Relaxed structures from a DFT study of interstitial H in amorphous In-Ga-Sn-Zn oxide (In:Ga:Sn:Zn = 2:1:1:2)

They can include metastable forms and reference structures, such as a clean host or a free molecule. Learned potentials proposed many of the starting structures, and made any amorphous part.

A periodic cell (Ga10HIn20O85Sn10Zn20, charge +1), relaxed in r2SCAN:
146
Lattice="12.2113 0 0 0 12.2113 0 0 0 12.2113" pbc="T T T"
O 10.121 0.339 0.054
O 1.931 8.091 0.067
Zn 10.606 2.407 0.195
O 4.938 8.227 0.217
Sn 6.268 9.737 0.328
Zn 8.208 0.335 0.542
O 4.922 2.183 0.498
In 5.825 6.315 0.528
O 1.447 5.459 0.64
Sn 1.392 0.438 0.771
Zn 6.818 3.052 0.778
O 7.998 10.713 1.038
In 10.779 10.728 1.031
O 5.266 11.363 1.118
Ga 2.519 6.86 1.414
Zn 1.587 9.668 1.35
O 8.326 2.06 1.455
In 9.016 5.318 1.518
O 8.958 7.552 1.539
O 11.545 3.406 1.57
O 11.899 8.955 1.583
O 6.807 4.82 1.741
O 1.913 2.031 1.894
O 4.232 6.328 1.966
Ga 0.165 5.011 2.062
O 6.44 8.857 2.186
O 2.325 11.35 2.175
O 12.089 0.155 2.343
In 3.865 2.298 2.381
O 10.844 5.912 2.548
O 2.691 8.523 2.555
Zn 4.218 11.216 2.74
O 1.423 6.245 2.905
In 10.58 8.034 2.931
O 9.885 10.213 3.092
In 7.688 10.251 3.074
In 12.184 2.243 3.16
In 4.777 7.997 3.181
Sn 8.441 2.165 3.483
O 8.896 4.151 3.496
O 8.125 0.068 3.64
O 4.376 0.736 3.645
O 6.418 2.561 3.563
O 4.001 3.959 3.596
In 6.006 4.687 3.779
Ga 1.651 7.865 3.905
O 0.243 4.24 4.006
O 10.297 1.56 4.053
O 4.602 9.871 4.067
In 1.234 11.827 4.051
O 6.185 6.73 4.246
In 2.329 4.91 4.355
O 9.44 7.104 4.449
O 0.012 8.37 4.415
Sn 9.995 11.772 4.428
H 3.292 10.131 4.616
O 1.343 1.664 4.67
In 10.438 5.151 4.681
O 2.943 6.948 4.866
Ga 7.736 7.508 4.877
Sn 5.73 1.293 5.027
O 7.372 9.323 5.011
O 2.362 10.372 5.024
O 11.737 11.369 5.237
O 7.742 1.791 5.739
Zn 5.561 9.986 5.772
O 6.124 4.406 5.937
O 5.969 11.828 6.029
O 9.104 11.198 6.159
O 2.416 4.079 6.305
O 11.434 6.193 6.39
O 9.402 4.479 6.497
In 12.087 8.272 6.465
O 4.612 1.974 6.553
Sn 1.577 2.198 6.624
Zn 3.348 7.524 6.639
Zn 7.666 3.547 6.691
O 7.856 7.215 6.73
O 1.529 0.184 6.865
O 4.003 9.31 6.906
Zn 8.399 9.505 6.91
Ga 2.525 10.658 6.905
Ga 8.457 0.51 6.996
Zn 4.381 3.902 6.986
Zn 6.342 6.075 6.955
Zn 0.764 5.19 7.14
O 4.439 6.138 7.339
O 10.209 1.078 7.364
O 0.05 3.366 7.378
O 0.88 9.862 7.411
In 11.743 11.625 7.407
O 1.489 7.084 7.477
O 10.278 8.629 7.472
In 9.635 6.492 7.63
Zn 5.295 0.474 7.73
In 10.225 3.106 8.02
O 3.783 11.484 8.184
O 7.027 9.672 8.284
O 7.218 0.375 8.385
O 2.176 2.241 8.583
O 8.076 3.127 8.608
Zn 4.571 9.706 8.832
O 4.595 4.063 8.942
O 6.741 6.032 9
Ga 1.606 7.845 9.146
O 10.431 10.951 9.052
O 9.903 5.082 9.214
Sn 4.65 6.044 9.354
Zn 7.069 8.032 9.371
Ga 10.464 9.128 9.428
O 0.678 11.98 9.43
In 2.699 0.451 9.469
O 9.199 7.74 9.629
O 4.993 7.976 9.652
O 2.596 9.333 9.703
Zn 7.074 11.01 9.693
Zn 7.231 1.792 9.762
O 10.859 2.298 9.886
O 0.029 8.496 9.903
O 4.733 1.384 9.951
In 0.73 2.735 10
O 2.613 6.45 9.983
In 7.942 4.722 10.143
O 0.3 4.772 10.269
In 11.057 0.254 10.408
Zn 1.021 10.288 10.372
O 5.316 10.649 10.712
Sn 4.561 3.274 10.786
Ga 10.813 5.139 10.847
O 6.646 3.295 11.03
O 2.577 3.438 11.053
Ga 1.92 5.16 11.134
Zn 3.58 8.438 11.142
O 7.477 9.002 11.135
O 7.062 0.398 11.169
O 4.664 5.294 11.317
O 10.344 9.422 11.509
O 2.946 0.185 11.59
Sn 5.012 0.246 11.663
O 0.273 1.521 11.695
Sn 9.041 7.853 11.748
O 7.754 6.185 11.753
O 10.78 6.665 11.822
O 9.608 4.126 11.897
Zn 12.111 8.07 11.967
O 0.565 10.919 12.181

A periodic cell (Ga10HIn20O85Sn10Zn20, charge +1), relaxed in HSE06:
146
Lattice="12.2113 0 0 0 12.2113 0 0 0 12.2113" pbc="T T T"
O 10.138 0.323 0.042
O 1.95 8.096 0.091
Zn 10.628 2.405 0.205
O 4.97 8.237 0.239
Sn 6.284 9.757 0.323
Zn 8.22 0.343 0.508
O 4.927 2.198 0.492
In 5.849 6.313 0.505
O 1.43 5.479 0.616
Sn 1.401 0.423 0.786
Zn 6.828 3.071 0.768
O 7.985 10.738 1.036
In 10.79 10.722 1.022
O 5.253 11.362 1.098
O 8.321 2.057 1.449
Ga 2.528 6.836 1.414
Zn 1.589 9.648 1.393
In 9.036 5.315 1.528
O 8.972 7.522 1.519
O 11.593 3.386 1.577
O 11.889 8.953 1.596
O 6.822 4.837 1.745
O 1.935 1.996 1.911
O 4.256 6.338 1.941
Ga 0.169 4.999 2.053
O 6.474 8.891 2.177
O 2.319 11.337 2.191
O 12.103 0.165 2.348
In 3.875 2.305 2.362
O 10.867 5.915 2.539
O 2.672 8.464 2.596
Zn 4.22 11.24 2.742
O 1.455 6.164 2.892
In 10.569 8.026 2.924
In 4.807 8.026 3.099
O 9.884 10.232 3.083
In 7.7 10.277 3.069
In 12.181 2.239 3.177
Sn 8.458 2.17 3.46
O 8.963 4.129 3.466
O 8.123 0.079 3.647
O 4.449 0.768 3.605
O 6.462 2.6 3.591
O 3.991 3.962 3.57
In 5.974 4.707 3.773
Ga 1.617 7.764 3.907
O 10.291 1.541 4.034
O 0.221 4.226 4.033
O 4.585 9.851 4.034
In 1.208 11.838 4.047
O 6.17 6.747 4.213
In 2.306 4.84 4.38
O 9.417 7.08 4.407
O 0.005 8.338 4.419
Sn 9.985 11.773 4.43
H 3.273 10.167 4.617
O 1.315 1.658 4.694
In 10.441 5.149 4.685
Ga 7.726 7.508 4.856
Sn 5.774 1.299 5.01
O 2.811 6.85 4.951
O 7.377 9.322 4.99
O 2.391 10.475 5.042
O 11.721 11.379 5.235
O 7.758 1.784 5.741
Zn 5.537 9.981 5.731
O 6.128 4.434 5.927
O 5.959 11.82 5.985
O 9.099 11.206 6.153
O 2.412 4.026 6.32
O 11.417 6.202 6.387
O 4.689 1.98 6.537
O 9.408 4.477 6.499
In 12.086 8.267 6.468
Sn 1.511 2.2 6.646
Zn 7.67 3.549 6.667
O 7.865 7.209 6.705
Zn 3.319 7.52 6.652
O 1.487 0.206 6.9
O 3.98 9.313 6.902
Zn 8.392 9.501 6.9
Ga 2.513 10.677 6.915
Ga 8.464 0.516 6.998
Zn 4.389 3.885 6.993
Zn 6.332 6.092 6.956
Zn 0.745 5.199 7.147
O 0.013 3.383 7.348
O 10.208 1.074 7.384
O 4.434 6.156 7.358
O 0.87 9.87 7.386
In 11.736 11.617 7.409
O 1.453 7.089 7.518
O 10.288 8.618 7.479
In 9.632 6.491 7.621
Zn 5.292 0.448 7.681
In 10.218 3.101 8.032
O 3.765 11.498 8.185
O 7.037 9.668 8.289
O 7.207 0.379 8.368
O 2.121 2.237 8.601
O 8.078 3.135 8.603
Zn 4.539 9.691 8.83
O 4.586 4.074 8.952
O 6.73 6.044 8.993
O 10.459 10.948 9.061
O 9.884 5.09 9.219
Ga 1.603 7.848 9.174
Sn 4.649 6.048 9.356
Zn 7.067 8.045 9.392
Ga 10.474 9.125 9.434
In 2.698 0.467 9.476
O 0.695 11.973 9.459
O 9.205 7.75 9.633
Zn 7.206 1.802 9.743
O 4.987 7.971 9.67
O 2.602 9.327 9.718
Zn 7.056 11.026 9.672
O 10.879 2.288 9.886
O 0.037 8.514 9.924
O 4.716 1.401 9.972
O 2.616 6.452 9.992
In 0.734 2.73 10.053
In 7.923 4.734 10.118
O 0.291 4.758 10.27
In 11.075 0.253 10.405
Zn 1.036 10.291 10.398
O 5.329 10.66 10.713
Sn 4.564 3.286 10.79
Ga 10.804 5.141 10.844
O 6.644 3.313 11.018
O 2.59 3.456 11.059
Ga 1.909 5.164 11.121
O 7.045 0.419 11.162
Zn 3.595 8.431 11.165
O 7.483 8.984 11.162
O 4.685 5.3 11.307
O 10.337 9.418 11.524
O 2.948 0.191 11.595
Sn 5.01 0.253 11.659
O 0.285 1.508 11.714
O 7.761 6.178 11.727
Sn 9.049 7.842 11.74
O 10.785 6.674 11.797
O 9.639 4.133 11.929
Zn 12.114 8.073 11.983
O 0.573 10.913 12.21

A periodic cell (Ga10In20O85Sn10Zn20), relaxed in r2SCAN:
145
Lattice="12.2113 0 0 0 12.2113 0 0 0 12.2113" pbc="T T T"
O 10.052 0.333 0.052
O 1.848 8.098 0.117
O 4.804 8.21 0.11
Zn 10.576 2.417 0.222
Sn 6.136 9.691 0.287
O 4.87 2.193 0.52
Zn 8.139 0.307 0.577
In 5.814 6.396 0.594
O 1.431 5.483 0.666
Sn 1.345 0.468 0.766
Zn 6.772 3.068 0.804
O 7.755 10.726 1.099
In 10.768 10.759 1.065
O 5.062 11.276 1.075
Zn 1.573 9.699 1.319
O 8.278 2.054 1.459
In 9.008 5.33 1.542
Ga 2.455 6.909 1.525
O 11.517 3.436 1.589
O 9.025 7.539 1.553
O 11.89 9.013 1.602
O 6.783 4.832 1.761
O 1.862 2.067 1.874
O 4.192 6.341 1.996
O 6.494 8.497 1.966
Ga 0.178 5.035 2.119
O 2.24 11.382 2.181
O 12.03 0.174 2.316
In 3.795 2.347 2.416
O 2.774 8.634 2.541
O 10.83 5.909 2.572
Zn 4.08 11.205 2.806
O 1.389 6.282 2.953
In 10.627 8.041 2.96
O 9.763 10.198 3.044
In 7.397 10.18 3.088
In 12.121 2.259 3.174
In 4.811 7.985 3.197
Sn 8.385 2.15 3.487
O 8.863 4.138 3.516
O 7.997 0.058 3.645
O 4.304 0.76 3.649
O 6.364 2.565 3.566
O 3.961 4.005 3.642
In 5.984 4.69 3.794
O 5.196 9.993 3.777
O 10.227 1.51 4.032
O 0.194 4.243 4.063
In 1.143 11.808 4.078
Ga 1.897 8.515 4.151
O 6.208 6.719 4.297
In 2.336 5.109 4.362
O 0.092 8.383 4.414
Sn 9.857 11.717 4.394
O 9.495 7.111 4.501
O 1.304 1.658 4.635
In 10.437 5.131 4.693
O 3.07 7.182 4.811
Ga 7.777 7.479 4.91
O 2.286 10.259 4.905
Sn 5.676 1.29 5.022
O 7.423 9.284 5.055
O 11.62 11.359 5.217
Zn 5.511 10.002 5.717
O 7.686 1.796 5.752
O 6.093 4.388 5.955
O 5.901 11.836 6.042
O 9.041 11.218 6.177
O 2.38 4.133 6.266
O 11.405 6.188 6.442
In 12.032 8.259 6.438
O 4.529 1.978 6.539
O 9.384 4.463 6.506
Sn 1.574 2.207 6.574
Zn 7.641 3.547 6.709
Zn 3.377 7.529 6.674
O 1.498 0.163 6.759
O 7.845 7.168 6.758
O 3.998 9.345 6.844
Ga 2.484 10.637 6.786
Zn 8.386 9.511 6.918
Ga 8.411 0.528 7.011
Zn 4.342 3.91 6.995
Zn 6.319 6.058 6.968
Zn 0.743 5.175 7.115
O 4.413 6.106 7.349
O 10.165 1.081 7.386
O 0.035 3.347 7.364
O 1.495 7.086 7.443
O 0.848 9.854 7.381
In 11.698 11.625 7.381
O 10.245 8.636 7.478
Zn 5.239 0.484 7.73
In 9.615 6.491 7.667
In 10.199 3.109 8.022
O 3.715 11.49 8.137
O 7.045 9.686 8.297
O 7.16 0.397 8.39
O 2.149 2.232 8.54
O 8.043 3.134 8.63
Zn 4.491 9.745 8.836
O 4.561 4.066 8.961
O 6.715 6.032 9.024
Ga 1.543 7.859 9.104
O 10.409 10.957 9.058
O 9.873 5.079 9.234
In 2.668 0.451 9.449
Sn 4.635 6.046 9.378
Zn 7.03 8.047 9.368
Ga 10.417 9.136 9.439
O 0.635 12.014 9.386
O 9.167 7.746 9.645
O 4.949 7.993 9.56
O 2.532 9.344 9.676
Zn 7.033 11.023 9.694
Zn 7.178 1.799 9.78
O 10.84 2.314 9.876
O 12.195 8.51 9.894
O 4.693 1.399 9.962
In 0.71 2.75 9.974
O 2.578 6.496 10.01
In 7.914 4.728 10.178
O 0.279 4.786 10.269
Zn 0.96 10.312 10.337
In 11.021 0.27 10.411
O 5.259 10.673 10.649
Sn 4.531 3.29 10.816
Ga 10.793 5.144 10.86
O 2.541 3.465 11.033
O 6.617 3.294 11.052
Zn 3.431 8.363 11.097
O 7.427 9.005 11.137
O 7.008 0.398 11.188
Ga 1.884 5.189 11.163
O 4.666 5.314 11.34
O 10.299 9.442 11.534
O 2.884 0.221 11.569
Sn 4.954 0.241 11.671
O 0.218 1.546 11.688
O 7.731 6.197 11.781
O 10.755 6.683 11.804
Sn 8.999 7.869 11.775
O 9.585 4.132 11.91
Zn 12.065 8.087 11.99
O 0.522 10.954 12.144

A periodic cell (Ga10HIn20O85Sn10Zn20, charge -1), relaxed in r2SCAN:
146
Lattice="12.2113 0 0 0 12.2113 0 0 0 12.2113" pbc="T T T"
O 0.608 10.898 0.032
O 10.071 0.331 0.056
O 1.87 8.015 0.09
O 4.767 8.208 0.132
Zn 10.494 2.409 0.265
Sn 6.085 9.693 0.268
O 4.959 2.197 0.55
Zn 8.171 0.278 0.56
In 5.88 6.42 0.584
O 1.482 5.426 0.712
Sn 1.41 0.424 0.83
Zn 6.854 3.096 0.798
O 7.721 10.726 1.085
In 10.844 10.78 1.087
O 5.071 11.297 1.091
O 8.37 2.04 1.423
Ga 2.579 6.843 1.445
Zn 1.607 9.624 1.362
In 9.084 5.377 1.549
O 11.55 3.384 1.565
O 9.041 7.56 1.554
O 11.912 8.976 1.628
O 6.886 4.837 1.763
O 6.501 8.45 1.904
O 1.974 1.991 1.972
O 4.286 6.283 1.958
Ga 0.233 4.972 2.123
O 2.254 11.319 2.246
O 12.075 0.128 2.318
In 3.937 2.253 2.466
O 10.947 5.943 2.544
O 2.78 8.547 2.514
Zn 4.083 11.196 2.786
O 1.57 6.207 2.995
In 10.622 8.062 2.962
In 7.363 10.15 3.025
O 9.777 10.279 2.991
In 12.15 2.175 3.145
In 4.855 7.914 3.228
Sn 8.487 2.186 3.44
O 9.035 4.127 3.468
O 6.513 2.582 3.618
O 4.039 3.984 3.562
O 4.565 0.685 3.651
O 5.23 9.945 3.696
O 7.824 0.083 3.761
In 6.034 4.681 3.806
Ga 1.833 7.837 3.934
O 10.23 1.379 3.972
O 0.249 4.154 3.963
In 1.127 11.714 4.132
O 6.34 6.706 4.273
O 0.196 8.431 4.403
In 2.356 4.777 4.466
O 9.551 7.059 4.453
Sn 9.784 11.646 4.47
O 1.132 1.546 4.736
In 10.499 5.126 4.714
O 3.387 7.295 4.76
Ga 7.876 7.509 4.939
O 7.728 9.316 4.867
Sn 6.059 1.031 4.965
O 2.648 10.736 5.104
O 11.575 11.245 5.252
Zn 4.587 10.232 5.46
H 1.539 5.898 5.614
O 7.888 1.771 5.81
O 6.138 4.389 5.957
O 5.968 11.506 6.029
O 2.72 3.616 6.221
O 9.022 11.291 6.295
O 11.343 6.243 6.392
In 12.099 8.279 6.428
O 5.063 1.801 6.54
O 9.414 4.446 6.505
Zn 7.419 10.134 6.599
Sn 1.45 2.162 6.667
Zn 7.676 3.542 6.708
Zn 3.303 7.492 6.663
O 7.825 7.174 6.756
Zn 6.281 6.088 6.899
O 1.37 0.201 6.995
Zn 4.524 3.629 7.006
Zn 0.748 5.292 6.98
O 3.811 9.314 6.986
Ga 2.417 10.732 6.965
Ga 8.608 0.656 7.172
O 0.048 3.512 7.253
O 4.402 6.123 7.342
O 0.819 9.884 7.426
In 11.641 11.558 7.431
O 10.348 1.149 7.492
O 1.466 7.152 7.52
O 10.462 8.572 7.609
Zn 5.383 0.316 7.724
In 9.616 6.596 7.661
In 10.286 3.222 8.076
O 3.749 11.544 8.188
O 6.745 9.739 8.333
O 7.284 0.334 8.44
O 8.111 3.104 8.637
O 2.037 2.248 8.662
Zn 4.637 9.722 8.783
O 4.611 4.03 8.953
O 6.736 6.021 8.982
O 10.361 10.989 9.106
O 9.888 5.144 9.238
Ga 1.548 7.907 9.165
Sn 4.654 6.029 9.338
Zn 7.057 8.042 9.314
Ga 10.457 9.149 9.426
In 2.667 0.474 9.493
O 0.648 11.967 9.515
O 4.978 7.961 9.611
O 9.126 7.82 9.66
O 2.555 9.381 9.697
Zn 7.184 1.798 9.778
Zn 7.1 10.977 9.825
O 4.723 1.425 10.007
O 10.876 2.381 9.956
O 2.597 6.491 10.001
O 0.005 8.537 9.998
In 0.751 2.756 10.196
In 7.924 4.757 10.156
In 11.035 0.307 10.416
O 0.287 4.797 10.355
Zn 1.002 10.303 10.438
O 5.247 10.691 10.702
Sn 4.579 3.312 10.835
Ga 10.789 5.17 10.88
O 6.671 3.306 11.052
O 2.598 3.509 11.114
Zn 3.471 8.379 11.056
O 7.426 9.114 11.099
O 7.035 0.406 11.197
Ga 1.914 5.231 11.178
O 4.726 5.325 11.318
O 2.917 0.259 11.617
O 10.301 9.488 11.584
Sn 4.981 0.267 11.694
O 7.735 6.27 11.735
O 0.242 1.494 11.789
O 10.723 6.713 11.808
Sn 8.99 7.94 11.772
O 9.574 4.17 11.929
Zn 12.075 8.068 12.027

A periodic cell (Ga10HIn20O85Sn10Zn20, charge -1), relaxed in HSE06:
146
Lattice="12.2113 0 0 0 12.2113 0 0 0 12.2113" pbc="T T T"
O 10.088 0.316 0.042
O 1.87 8.003 0.092
O 4.796 8.211 0.123
O 0.618 10.896 0.051
Zn 10.534 2.413 0.255
Sn 6.088 9.703 0.275
Zn 8.183 0.275 0.537
O 4.962 2.21 0.544
In 5.89 6.425 0.576
O 1.486 5.429 0.721
Sn 1.414 0.417 0.844
Zn 6.862 3.11 0.784
O 7.687 10.748 1.105
In 10.853 10.778 1.089
O 5.053 11.295 1.071
O 8.358 2.033 1.421
Zn 1.6 9.615 1.378
Ga 2.585 6.832 1.454
O 9.044 7.533 1.534
O 11.588 3.37 1.574
In 9.094 5.371 1.556
O 11.898 8.978 1.639
O 6.897 4.846 1.764
O 4.304 6.299 1.947
O 6.498 8.472 1.911
O 1.99 1.963 1.993
Ga 0.242 4.964 2.13
O 12.081 0.134 2.319
O 2.244 11.315 2.264
In 3.947 2.256 2.447
O 10.962 5.941 2.53
O 2.756 8.514 2.508
Zn 4.087 11.222 2.778
In 10.614 8.046 2.946
O 1.607 6.153 3.02
In 7.339 10.159 3.033
O 9.772 10.294 2.983
In 12.136 2.166 3.155
In 4.855 7.921 3.222
Sn 8.489 2.189 3.418
O 9.078 4.109 3.444
O 4.032 3.98 3.544
O 4.609 0.709 3.625
O 6.542 2.605 3.642
O 5.211 9.947 3.69
O 7.816 0.09 3.765
In 6.013 4.686 3.804
O 10.213 1.367 3.949
Ga 1.836 7.795 3.939
O 0.231 4.145 3.978
In 1.117 11.733 4.136
O 6.335 6.699 4.257
O 9.535 7.04 4.413
O 0.201 8.386 4.41
In 2.322 4.684 4.471
Sn 9.773 11.649 4.456
In 10.492 5.125 4.711
O 1.085 1.549 4.758
O 3.409 7.386 4.771
Ga 7.871 7.498 4.923
O 7.717 9.303 4.856
Sn 6.084 1.033 4.954
O 2.644 10.82 5.131
O 11.56 11.256 5.235
Zn 4.553 10.249 5.45
H 1.66 5.869 5.654
O 7.899 1.763 5.809
O 6.139 4.395 5.955
O 5.966 11.508 6.005
O 2.734 3.531 6.2
O 9.02 11.295 6.277
O 11.34 6.245 6.368
In 12.103 8.28 6.428
O 5.107 1.798 6.526
O 9.435 4.431 6.504
Zn 7.409 10.139 6.586
Sn 1.418 2.156 6.691
Zn 7.688 3.537 6.688
O 7.845 7.138 6.732
Zn 3.302 7.509 6.671
Zn 6.275 6.087 6.904
O 1.322 0.215 7.018
Zn 4.532 3.607 7.006
Zn 0.731 5.305 6.976
O 3.783 9.344 6.995
Ga 2.397 10.757 6.981
Ga 8.602 0.652 7.165
O 0.044 3.517 7.262
O 4.398 6.143 7.357
O 0.796 9.901 7.404
In 11.618 11.556 7.411
O 10.336 1.144 7.502
O 1.45 7.164 7.526
In 9.623 6.585 7.649
O 10.477 8.54 7.617
Zn 5.375 0.298 7.694
In 10.282 3.212 8.085
O 3.727 11.572 8.198
O 6.731 9.738 8.326
O 7.28 0.334 8.434
O 8.118 3.113 8.637
O 2.01 2.242 8.681
Zn 4.614 9.716 8.786
O 4.604 4.038 8.956
O 6.724 6.029 8.977
O 10.395 10.981 9.106
O 9.877 5.148 9.239
Ga 1.548 7.902 9.175
Sn 4.652 6.029 9.338
Zn 7.046 8.055 9.336
Ga 10.467 9.141 9.422
In 2.669 0.491 9.519
O 0.673 11.967 9.55
O 4.968 7.953 9.616
O 9.122 7.837 9.663
O 2.557 9.367 9.705
Zn 7.176 1.805 9.768
Zn 7.078 10.983 9.815
O 4.71 1.442 10.029
O 10.893 2.367 9.955
O 2.591 6.482 10.002
O 0.009 8.544 10
In 7.908 4.77 10.136
In 0.755 2.759 10.222
In 11.059 0.301 10.414
O 0.278 4.785 10.382
Zn 1.013 10.299 10.449
O 5.253 10.704 10.707
Sn 4.58 3.324 10.835
Ga 10.777 5.177 10.88
O 6.668 3.324 11.038
O 2.607 3.525 11.116
Zn 3.472 8.355 11.068
O 7.43 9.119 11.12
O 7.021 0.422 11.197
Ga 1.906 5.234 11.185
O 4.738 5.33 11.309
O 2.922 0.272 11.634
O 10.297 9.484 11.601
Sn 4.983 0.276 11.694
O 7.729 6.276 11.709
O 0.257 1.493 11.802
O 10.721 6.728 11.782
Sn 8.991 7.936 11.764
O 9.595 4.178 11.953
Zn 12.069 8.078 12.031

A periodic cell (Ga10HIn20O85Sn10Zn20, charge +1), relaxed in r2SCAN:
146
Lattice="12.2113 0 0 0 12.2113 0 0 0 12.2113" pbc="T T T"
O 0.596 10.892 0.025
O 10.103 0.326 0.054
Zn 10.595 2.434 0.129
O 1.894 8.062 0.148
O 4.766 8.22 0.182
Sn 6.12 9.702 0.262
Zn 8.199 0.281 0.516
O 4.954 2.191 0.536
In 5.857 6.394 0.553
O 1.494 5.399 0.67
Sn 1.4 0.417 0.799
Zn 6.84 3.11 0.756
O 7.762 10.732 1.069
In 10.835 10.776 1.1
O 5.133 11.334 1.126
O 8.324 2.042 1.377
Ga 2.565 6.824 1.415
Zn 1.604 9.612 1.398
In 9.054 5.396 1.5
O 11.534 3.378 1.559
O 9.042 7.581 1.559
O 11.921 8.98 1.671
O 6.84 4.832 1.762
O 6.549 8.474 1.896
O 1.971 1.97 1.962
Ga 0.187 4.982 2.05
O 4.256 6.268 1.973
O 2.233 11.3 2.24
O 12.085 0.151 2.329
In 3.913 2.35 2.371
O 10.897 5.922 2.549
O 2.839 8.553 2.66
Zn 4.043 11.051 2.692
O 1.458 6.244 2.897
In 10.588 8.069 2.978
In 7.41 10.17 3.013
O 9.761 10.312 3.017
In 12.177 2.196 3.141
In 4.905 7.932 3.127
Sn 8.473 2.196 3.361
O 8.953 4.148 3.468
O 6.462 2.536 3.6
O 4.037 3.952 3.62
O 4.421 0.711 3.74
O 5.233 9.946 3.685
O 7.808 0.134 3.783
In 6.048 4.685 3.809
O 0.297 4.191 3.946
Ga 1.711 7.807 3.898
O 10.22 1.434 3.966
In 1.085 11.73 4.118
O 6.263 6.74 4.296
H 3.697 0.522 4.379
In 2.335 4.858 4.378
O 0.145 8.523 4.4
O 9.537 7.069 4.497
Sn 9.775 11.703 4.477
O 1.239 1.609 4.724
In 10.495 5.12 4.656
O 2.906 6.86 4.933
O 7.669 9.327 4.872
Sn 6.104 1.119 5.048
Ga 7.844 7.524 4.952
O 2.802 11.087 5.089
O 11.569 11.325 5.248
Zn 4.65 10.267 5.455
O 7.864 1.808 5.893
O 6.134 4.389 5.947
O 5.954 11.591 6.047
O 2.443 3.979 6.315
O 11.552 6.121 6.254
O 9.006 11.299 6.289
In 12.166 8.2 6.424
O 4.859 1.863 6.476
O 9.443 4.484 6.511
Zn 7.405 10.158 6.597
Sn 1.448 2.195 6.671
Zn 7.69 3.6 6.732
Zn 3.301 7.469 6.696
O 7.842 7.161 6.764
Zn 6.307 6.082 6.927
O 3.773 9.302 6.868
Ga 2.426 10.798 6.914
O 1.334 0.234 6.999
Zn 4.434 3.758 6.971
Ga 8.585 0.639 7.208
Zn 0.812 5.184 7.166
O 4.431 6.117 7.347
O 0.854 9.879 7.314
O 0.028 3.421 7.446
In 11.645 11.543 7.423
O 10.318 1.119 7.55
O 1.476 7.041 7.546
In 9.674 6.489 7.55
O 10.524 8.419 7.597
Zn 5.307 0.432 7.75
In 10.242 3.182 8.131
O 3.748 11.512 8.176
O 6.707 9.733 8.308
O 7.222 0.349 8.437
O 2.147 2.238 8.617
O 8.105 3.125 8.648
Zn 4.617 9.687 8.708
O 4.59 4.046 8.926
O 6.739 6.024 9.008
O 10.395 10.909 9.075
O 9.91 5.143 9.216
Ga 1.56 7.835 9.191
Zn 7.095 8.043 9.288
Sn 4.667 6.037 9.355
Ga 10.481 9.072 9.387
In 2.667 0.44 9.502
O 0.658 11.937 9.502
O 4.978 7.974 9.614
O 9.135 7.804 9.682
O 2.552 9.342 9.669
Zn 7.201 1.802 9.789
Zn 7.048 10.975 9.8
O 4.722 1.395 9.979
O 10.84 2.333 10.017
O 2.616 6.469 10.03
O 0.022 8.499 9.997
In 0.738 2.728 10.076
In 7.95 4.771 10.175
O 0.297 4.774 10.306
In 11.038 0.236 10.412
Zn 1.008 10.269 10.436
O 5.233 10.67 10.735
Sn 4.567 3.291 10.781
Ga 10.813 5.202 10.854
O 6.65 3.313 11.025
O 2.592 3.445 11.079
Ga 1.925 5.164 11.147
Zn 3.51 8.435 11.061
O 7.432 9.113 11.083
O 7.029 0.399 11.182
O 4.706 5.301 11.321
O 2.933 0.223 11.622
O 10.339 9.478 11.614
Sn 4.989 0.258 11.69
O 0.284 1.5 11.739
O 7.747 6.264 11.775
O 10.742 6.709 11.835
Sn 9 7.958 11.774
O 9.582 4.188 11.89
Zn 12.063 8.1 12.048
